Relaxed structures: Cs2SnBr4I2

Films of Cs2SnBr4I2 with (100) faces were cut to different thicknesses. Each has the bulk's composition, and bare surfaces. Indices refer to the conventional cell of the ordered crystal (I4/mmm). The in-plane lattice was held at the bulk's, and all atoms relaxed.

The (100) surface of Cs2SnBr4I2 (I4/mmm), 4.0 Å film, relaxed in HSE06:
9
Lattice="8.1737 0 0 0 11.2287 0 0 0 16.7319" pbc="T T F"
Br 1.881 0 6.511
Br 6.293 0 6.511
Sn 0 0 8.366
Cs 4.087 2.277 8.366
I 0 2.854 8.366
I 0 8.374 8.366
Cs 4.087 8.951 8.366
Br 1.881 0 10.221
Br 6.293 0 10.221

The (100) surface of Cs2SnBr4I2 (I4/mmm), 4.0 Å film, relaxed in PBEsol:
9
Lattice="7.9428 0 0 0 10.8081 0 0 0 16.7319" pbc="T T F"
Br 1.88 0 6.508
Br 6.063 0 6.508
Sn 0 0 8.366
Cs 3.971 2.241 8.366
I 0 2.852 8.366
I 0 7.956 8.366
Cs 3.971 8.567 8.366
Br 1.88 0 10.224
Br 6.063 0 10.224

The (100) surface of Cs2SnBr4I2 (I4/mmm), 4.0 Å film, relaxed in r2SCAN:
9
Lattice="8.0831 0 0 0 11.0513 0 0 0 16.7319" pbc="T T F"
Br 1.884 0 6.503
Br 6.199 0 6.503
Sn 0 0 8.366
Cs 4.042 2.295 8.366
I 0 2.874 8.366
I 0 8.177 8.366
Cs 4.042 8.756 8.366
Br 1.884 0 10.229
Br 6.199 0 10.229

The (100) surface of Cs2SnBr4I2 (I4/mmm), 7.9 Å film, relaxed in HSE06:
18
Lattice="8.1737 0 0 0 11.2287 0 0 0 20.7036" pbc="T T F"
Br 1.943 0 6.534
Br 6.23 0 6.534
Sn 0 0 8.268
I 0 2.846 8.266
I 0 8.383 8.266
Cs 4.087 2.52 8.529
Cs 4.087 8.709 8.529
Br 1.809 0 10.242
Br 6.365 0 10.242
Br 2.278 5.614 10.461
Br 5.896 5.614 10.461
Cs 0 3.095 12.175
Cs 0 8.134 12.175
I 4.087 2.769 12.438
Sn 4.087 5.614 12.436
I 4.087 8.46 12.438
Br 2.143 5.614 14.169
Br 6.03 5.614 14.169

The (100) surface of Cs2SnBr4I2 (I4/mmm), 7.9 Å film, relaxed in PBEsol:
18
Lattice="7.9428 0 0 0 10.8081 0 0 0 20.7036" pbc="T T F"
Br 1.962 0 6.581
Br 5.98 0 6.581
Sn 0 0 8.297
I 0 2.844 8.294
I 0 7.964 8.294
Cs 3.971 2.464 8.58
Cs 3.971 8.344 8.58
Br 1.801 0 10.287
Br 6.142 0 10.287
Br 2.17 5.404 10.416
Br 5.772 5.404 10.416
Cs 0 2.94 12.124
Cs 0 7.868 12.124
I 3.971 2.56 12.41
Sn 3.971 5.404 12.406
I 3.971 8.248 12.41
Br 2.009 5.404 14.122
Br 5.934 5.404 14.122

The (100) surface of Cs2SnBr4I2 (I4/mmm), 7.9 Å film, relaxed in r2SCAN:
18
Lattice="8.0831 0 0 0 11.0513 0 0 0 20.7036" pbc="T T F"
Br 1.957 0 6.526
Br 6.126 0 6.526
Sn 0 0 8.256
I 0 2.862 8.257
I 0 8.189 8.257
Cs 4.042 2.522 8.534
Cs 4.042 8.529 8.534
Br 1.814 0 10.245
Br 6.269 0 10.245
Br 2.228 5.526 10.458
Br 5.855 5.526 10.458
Cs 0 3.004 12.169
Cs 0 8.048 12.169
I 4.042 2.663 12.447
Sn 4.042 5.526 12.447
I 4.042 8.388 12.447
Br 2.085 5.526 14.178
Br 5.999 5.526 14.178

The (100) surface of Cs2SnBr4I2 (I4/mmm), 11.9 Å film, relaxed in HSE06:
27
Lattice="8.1737 0 0 0 11.2287 0 0 0 24.6752" pbc="T T F"
Br 1.934 0 6.446
Br 6.24 0 6.446
Sn 0 0 8.195
I 0 2.842 8.24
I 0 8.386 8.24
Cs 4.087 2.503 8.417
Cs 4.087 8.726 8.417
Br 1.827 0 10.152
Br 6.346 0 10.152
Br 2.235 5.614 10.469
Br 5.939 5.614 10.469
Cs 0 2.782 12.338
I 4.087 2.769 12.338
Sn 4.087 5.614 12.338
Cs 0 8.446 12.338
I 4.087 8.46 12.338
Br 2.235 5.614 14.206
Br 5.939 5.614 14.206
Br 1.827 0 14.523
Br 6.346 0 14.523
Cs 4.087 2.503 16.258
Cs 4.087 8.726 16.258
I 0 2.842 16.435
I 0 8.386 16.435
Sn 0 0 16.48
Br 1.934 0 18.229
Br 6.24 0 18.229

The (100) surface of Cs2SnBr4I2 (I4/mmm), 11.9 Å film, relaxed in PBEsol:
27
Lattice="7.9428 0 0 0 10.8081 0 0 0 24.6752" pbc="T T F"
Br 1.948 0 6.549
Br 5.995 0 6.549
Sn 0 0 8.287
I 0 2.84 8.335
I 0 7.968 8.335
Cs 3.971 2.448 8.517
Cs 3.971 8.36 8.517
Br 1.82 0 10.256
Br 6.123 0 10.256
Br 2.115 5.404 10.465
Br 5.828 5.404 10.465
I 3.971 2.562 12.338
Cs 0 2.687 12.338
Sn 3.971 5.404 12.338
Cs 0 8.121 12.338
I 3.971 8.246 12.338
Br 2.115 5.404 14.211
Br 5.828 5.404 14.211
Br 1.82 0 14.419
Br 6.123 0 14.419
Cs 3.971 2.448 16.158
Cs 3.971 8.36 16.158
I 0 2.84 16.34
I 0 7.968 16.34
Sn 0 0 16.388
Br 1.948 0 18.126
Br 5.995 0 18.126

The (100) surface of Cs2SnBr4I2 (I4/mmm), 11.9 Å film, relaxed in r2SCAN:
27
Lattice="8.0831 0 0 0 11.0513 0 0 0 24.6752" pbc="T T F"
Br 1.944 0 6.466
Br 6.139 0 6.466
Sn 0 0 8.218
I 0 2.858 8.263
I 0 8.193 8.263
Cs 4.042 2.505 8.435
Cs 4.042 8.546 8.435
Br 1.831 0 10.187
Br 6.252 0 10.187
Br 2.178 5.526 10.462
Br 5.905 5.526 10.462
Cs 0 2.743 12.338
I 4.042 2.669 12.338
Sn 4.042 5.526 12.338
Cs 0 8.308 12.338
I 4.042 8.382 12.338
Br 2.178 5.526 14.213
Br 5.905 5.526 14.213
Br 1.831 0 14.489
Br 6.252 0 14.489
Cs 4.042 2.505 16.24
Cs 4.042 8.546 16.24
I 0 2.858 16.413
I 0 8.193 16.413
Sn 0 0 16.457
Br 1.944 0 18.209
Br 6.139 0 18.209

The (100) surface of Cs2SnBr4I2 (I4/mmm), 15.9 Å film, relaxed in HSE06:
36
Lattice="8.1737 0 0 0 11.2287 0 0 0 28.6469" pbc="T T F"
Br 1.934 0 6.413
Br 6.24 0 6.413
Sn 0 0 8.159
I 0 2.841 8.2
I 0 8.388 8.2
Cs 4.087 2.511 8.393
Cs 4.087 8.718 8.393
Br 1.825 0 10.119
Br 6.349 0 10.119
Br 2.242 5.614 10.394
Br 5.932 5.614 10.394
Cs 0 2.798 12.254
I 4.087 2.774 12.309
Sn 4.087 5.614 12.272
Cs 0 8.431 12.254
I 4.087 8.455 12.309
Br 2.218 5.614 14.122
Br 5.956 5.614 14.122
Br 1.869 0 14.524
Br 6.305 0 14.524
I 0 2.841 16.338
I 0 8.388 16.338
Sn 0 0 16.375
Cs 4.087 2.816 16.393
Cs 4.087 8.412 16.393
Br 1.845 0 18.253
Br 6.328 0 18.253
Br 2.262 5.614 18.528
Br 5.911 5.614 18.528
Cs 0 3.103 20.254
Cs 0 8.125 20.254
I 4.087 2.774 20.447
I 4.087 8.455 20.447
Sn 4.087 5.614 20.488
Br 2.153 5.614 22.234
Br 6.021 5.614 22.234

The (100) surface of Cs2SnBr4I2 (I4/mmm), 15.9 Å film, relaxed in PBEsol:
36
Lattice="7.9428 0 0 0 10.8081 0 0 0 28.6469" pbc="T T F"
Br 1.952 0 6.554
Br 5.991 0 6.554
Sn 0 0 8.286
I 0 2.84 8.329
I 0 7.968 8.329
Cs 3.971 2.451 8.533
Cs 3.971 8.357 8.533
Br 1.817 0 10.259
Br 6.125 0 10.259
Br 2.122 5.404 10.446
Br 5.821 5.404 10.446
Cs 0 2.697 12.302
Sn 3.971 5.404 12.33
Cs 0 8.111 12.302
I 3.971 2.565 12.369
I 3.971 8.243 12.369
Br 2.099 5.404 14.184
Br 5.844 5.404 14.184
Br 1.873 0 14.463
Br 6.07 0 14.463
Sn 0 0 16.317
Cs 3.971 2.707 16.345
I 0 2.839 16.278
I 0 7.969 16.278
Cs 3.971 8.101 16.345
Br 1.849 0 18.201
Br 6.093 0 18.201
Br 2.154 5.404 18.387
Br 5.789 5.404 18.387
Cs 0 2.953 20.114
Cs 0 7.855 20.114
I 3.971 2.564 20.318
I 3.971 8.244 20.318
Sn 3.971 5.404 20.361
Br 2.02 5.404 22.093
Br 5.923 5.404 22.093

The (100) surface of Cs2SnBr4I2 (I4/mmm), 15.9 Å film, relaxed in r2SCAN:
36
Lattice="8.0831 0 0 0 11.0513 0 0 0 28.6469" pbc="T T F"
Br 1.948 0 6.437
Br 6.135 0 6.437
Sn 0 0 8.182
I 0 2.858 8.222
I 0 8.193 8.222
Cs 4.042 2.508 8.422
Cs 4.042 8.543 8.422
Br 1.829 0 10.156
Br 6.255 0 10.156
Br 2.184 5.526 10.416
Br 5.899 5.526 10.416
I 4.042 2.672 12.334
Cs 0 2.756 12.267
Sn 4.042 5.526 12.302
Cs 0 8.295 12.267
I 4.042 8.379 12.334
Br 2.165 5.526 14.162
Br 5.918 5.526 14.162
Br 1.877 0 14.485
Br 6.206 0 14.485
Sn 0 0 16.345
I 0 2.853 16.313
I 0 8.198 16.313
Cs 4.042 2.77 16.38
Cs 4.042 8.282 16.38
Br 1.858 0 18.231
Br 6.226 0 18.231
Br 2.213 5.526 18.491
Br 5.87 5.526 18.491
Cs 0 3.017 20.225
Cs 0 8.034 20.225
I 4.042 2.667 20.425
I 4.042 8.384 20.425
Sn 4.042 5.526 20.465
Br 2.094 5.526 22.21
Br 5.99 5.526 22.21
